Relaxed crystal structures

MnGa3O6 (C2/m), relaxed in r2SCAN+U:
{"group": "C2/m", "cell": {"a": 5.673, "b": 3.063, "c": 11.897, "beta": 91.3}, "sites": [["Mn", "2a", 0, 0, 0], ["Ga", "2c", 0, 0, 0.5], ["Ga", "4i", 0.3598, 0, 0.7488], ["O", "4i", 0.0358, 0, 0.749], ["O", "4i", 0.3444, 0, 0.5803], ["O", "4i", 0.361, 0, 0.9168]]}

MnGa3O6 (P-1), relaxed in r2SCAN+U:
{"group": "P-1", "cell": {"a": 3.083, "b": 5.865, "c": 12.217, "alpha": 76.36, "beta": 89.86, "gamma": 86.58}, "sites": [["Mn", "2i", 0.2275, 0.3168, 0.0914], ["Ga", "2i", 0.2561, 0.6867, 0.4096], ["Ga", "2i", 0.2619, 0.2053, 0.8376], ["Ga", "2i", 0.2683, 0.7971, 0.6585], ["O", "2i", 0.223, 0.4268, 0.9246], ["O", "2i", 0.2275, 0.2514, 0.2561], ["O", "2i", 0.2442, 0.7376, 0.2478], ["O", "2i", 0.2564, 0.5671, 0.5758], ["O", "2i", 0.2594, 0.1109, 0.5867], ["O", "2i", 0.3018, 0.8968, 0.9115]]}

MnGa3O6 (Ibca), relaxed in r2SCAN+U:
{"group": "Ibca", "cell": {"a": 9.364, "b": 9.285, "c": 9.302}, "sites": [["Mn", "8c", 0.97, 0, 0.25], ["Ga", "8d", 0.25, 0.9604, 0], ["Ga", "8e", 0, 0.25, 0.9637], ["Ga", "8b", 0.25, 0.25, 0.25], ["O", "16f", 0.3789, 0.1702, 0.3923], ["O", "16f", 0.387, 0.3886, 0.1596], ["O", "16f", 0.1561, 0.3908, 0.3855]]}

MnGa3O6 (P-1), relaxed in r2SCAN+U:
{"group": "P-1", "cell": {"a": 3.082, "b": 11.751, "c": 6.292, "alpha": 76.01, "beta": 75.67, "gamma": 86.9}, "sites": [["Mn", "2i", 0.1242, 0.9073, 0.1821], ["Ga", "2i", 0.3673, 0.8487, 0.6818], ["Ga", "2i", 0.1737, 0.4082, 0.1815], ["Ga", "2i", 0.4478, 0.3546, 0.6777], ["O", "2i", 0.2907, 0.9614, 0.851], ["O", "2i", 0.9491, 0.877, 0.5103], ["O", "2i", 0.4062, 0.2, 0.8258], ["O", "2i", 0.3315, 0.4682, 0.847], ["O", "2i", 0.028, 0.3799, 0.5066], ["O", "2i", 0.3046, 0.6931, 0.8255]]}

MnGa3O6 (P-1), relaxed in r2SCAN+U:
{"group": "P-1", "cell": {"a": 6.202, "b": 5.879, "c": 6.29, "alpha": 75.68, "beta": 75.51, "gamma": 85.85}, "sites": [["Mn", "2i", 0.0723, 0.8195, 0.1824], ["Ga", "2i", 0.5666, 0.8064, 0.181], ["Ga", "2i", 0.2037, 0.7045, 0.6799], ["Ga", "2i", 0.7005, 0.7044, 0.6769], ["O", "2i", 0.1583, 0.9347, 0.8483], ["O", "2i", 0.6458, 0.9235, 0.8499], ["O", "2i", 0.9917, 0.7567, 0.51], ["O", "2i", 0.4916, 0.7581, 0.5065], ["O", "2i", 0.1829, 0.3977, 0.8288], ["O", "2i", 0.6775, 0.389, 0.8185]]}

MnGa3O6 (P1), relaxed in r2SCAN+U:
{"group": "P1", "cell": {"a": 5.273, "b": 5.468, "c": 5.365, "alpha": 54.21, "beta": 56.26, "gamma": 56.72}, "sites": [["Mn", "1a", 0.355, 0.355, 0.355], ["Ga", "1a", 0.1536, 0.144, 0.142], ["Ga", "1a", 0.6613, 0.6415, 0.638], ["Ga", "1a", 0.8574, 0.856, 0.8556], ["O", "1a", 0.5625, 0.9275, 0.2469], ["O", "1a", 0.2603, 0.5557, 0.9506], ["O", "1a", 0.9576, 0.2531, 0.5602], ["O", "1a", 0.4448, 0.0678, 0.7521], ["O", "1a", 0.7552, 0.4457, 0.0581], ["O", "1a", 0.0347, 0.7719, 0.4606]]}

MnGa3O6 (P1), relaxed in r2SCAN+U:
{"group": "P1", "cell": {"a": 3.088, "b": 5.873, "c": 6.3, "alpha": 75.86, "beta": 75.64, "gamma": 86.19}, "sites": [["Mn", "1a", 0.129, 0.815, 0.182], ["Ga", "1a", 0.8438, 0.1891, 0.8184], ["Ga", "1a", 0.3807, 0.7016, 0.6824], ["Ga", "1a", 0.5689, 0.2916, 0.3247], ["O", "1a", 0.6033, 0.5994, 0.1728], ["O", "1a", 0.3228, 0.3877, 0.8225], ["O", "1a", 0.6894, 0.0705, 0.15], ["O", "1a", 0.3022, 0.9299, 0.8486], ["O", "1a", 0.9615, 0.7488, 0.5113], ["O", "1a", 0.99, 0.235, 0.495]]}

MnGa3O6 (P-1), relaxed in r2SCAN+U:
{"group": "P-1", "cell": {"a": 3.083, "b": 23.511, "c": 6.291, "alpha": 76.01, "beta": 75.69, "gamma": 86.92}, "sites": [["Mn", "2i", 0.173, 0.0803, 0.18], ["Mn", "2i", 0.9261, 0.1729, 0.8156], ["Ga", "2i", 0.4285, 0.051, 0.6785], ["Ga", "2i", 0.6826, 0.2023, 0.3158], ["Ga", "2i", 0.2241, 0.3306, 0.1792], ["Ga", "2i", 0.8729, 0.4225, 0.8162], ["Ga", "2i", 0.4979, 0.3038, 0.6755], ["Ga", "2i", 0.611, 0.4493, 0.3193], ["O", "2i", 0.3406, 0.1071, 0.8492], ["O", "2i", 0.7592, 0.1459, 0.1467], ["O", "2i", 1.0087, 0.0655, 0.5072], ["O", "2i", 0.1007, 0.1882, 0.4874], ["O", "2i", 0.4565, 0.2265, 0.8235], ["O", "2i", 0.6379, 0.0262, 0.1759], ["O", "2i", 0.3831, 0.3607, 0.8444], ["O", "2i", 0.7183, 0.3923, 0.1511], ["O", "2i", 0.078, 0.3165, 0.5044], ["O", "2i", 0.0299, 0.4367, 0.4903], ["O", "2i", 0.3475, 0.4728, 0.8262], ["O", "2i", 0.7459, 0.28, 0.1719]]}

MnGa3O6 (P-1), relaxed in r2SCAN+U:
{"group": "P-1", "cell": {"a": 3.083, "b": 47.033, "c": 6.29, "alpha": 76, "beta": 75.7, "gamma": 86.93}, "sites": [["Mn", "2i", 0.1725, 0.0402, 0.1799], ["Mn", "2i", 0.9268, 0.0864, 0.8152], ["Mn", "2i", 0.2722, 0.1667, 0.1751], ["Mn", "2i", 0.0256, 0.213, 0.8105], ["Ga", "2i", 0.429, 0.0255, 0.6786], ["Ga", "2i", 0.6704, 0.1011, 0.3166], ["Ga", "2i", 0.528, 0.1521, 0.6737], ["Ga", "2i", 0.7816, 0.2277, 0.3107], ["Ga", "2i", 0.3234, 0.2919, 0.1741], ["Ga", "2i", 0.9723, 0.3378, 0.8112], ["Ga", "2i", 0.5973, 0.2785, 0.6705], ["Ga", "2i", 0.7105, 0.3512, 0.3142], ["Ga", "2i", 0.2271, 0.4153, 0.1789], ["Ga", "2i", 0.8724, 0.4613, 0.8162], ["Ga", "2i", 0.4886, 0.4019, 0.6759], ["Ga", "2i", 0.6111, 0.4746, 0.3192], ["O", "2i", 0.3403, 0.0535, 0.8491], ["O", "2i", 0.7589, 0.073, 0.1461], ["O", "2i", 0.0092, 0.0327, 0.5071], ["O", "2i", 0.0901, 0.0939, 0.4881], ["O", "2i", 0.6375, 0.0131, 0.1757], ["O", "2i", 0.4619, 0.1135, 0.8193], ["O", "2i", 0.4397, 0.1801, 0.8443], ["O", "2i", 0.8586, 0.1995, 0.1416], ["O", "2i", 0.1082, 0.1593, 0.5023], ["O", "2i", 0.1999, 0.2207, 0.4823], ["O", "2i", 0.5559, 0.2398, 0.8184], ["O", "2i", 0.737, 0.1397, 0.171], ["O", "2i", 0.4824, 0.3069, 0.8393], ["O", "2i", 0.8177, 0.3227, 0.1461], ["O", "2i", 0.1773, 0.2848, 0.4993], ["O", "2i", 0.1294, 0.3449, 0.4853], ["O", "2i", 0.4468, 0.363, 0.8214], ["O", "2i", 0.8452, 0.2666, 0.1667], ["O", "2i", 0.3829, 0.4304, 0.8439], ["O", "2i", 0.7166, 0.4461, 0.1512], ["O", "2i", 0.0696, 0.4082, 0.5048], ["O", "2i", 0.03, 0.4684, 0.4902], ["O", "2i", 0.3469, 0.4864, 0.8264], ["O", "2i", 0.7526, 0.3901, 0.1686]]}

MnGa3O6 (C2/c), relaxed in r2SCAN+U:
{"group": "C2/c", "cell": {"a": 8.313, "b": 8.277, "c": 12.895, "beta": 107.23}, "sites": [["Mn", "4a", 0, 0, 0], ["Mn", "4e", 0, 0.1197, 0.25], ["Ga", "8f", 0.0905, 0.2634, 0.6568], ["Ga", "8f", 0.1646, 0.4826, 0.3479], ["Ga", "8f", 0.1794, 0.3578, 0.0882], ["O", "8f", 0.0078, 0.2331, 0.0002], ["O", "8f", 0.0772, 0.4996, 0.1652], ["O", "8f", 0.0922, 0.0198, 0.6525], ["O", "8f", 0.1463, 0.2729, 0.825], ["O", "8f", 0.1823, 0.2627, 0.3297], ["O", "8f", 0.232, 0.0101, 0.9977]]}

FeGa6CrO12 (C2/c), relaxed in r2SCAN+U:
{"group": "C2/c", "cell": {"a": 8.32, "b": 8.308, "c": 12.694, "beta": 107.63}, "sites": [["Cr", "4a", 0, 0, 0], ["Fe", "4e", 0, 0.1206, 0.25], ["Ga", "8f", 0.0899, 0.2637, 0.6584], ["Ga", "8f", 0.1636, 0.4837, 0.3445], ["Ga", "8f", 0.1759, 0.3608, 0.0846], ["O", "8f", 0.0041, 0.2386, -0.0026], ["O", "8f", 0.0796, 0.4991, 0.1697], ["O", "8f", 0.0948, 0.0179, 0.6625], ["O", "8f", 0.149, 0.2701, 0.8249], ["O", "8f", 0.1745, 0.2567, 0.3255], ["O", "8f", 0.239, 0.0071, 1.0009]]}
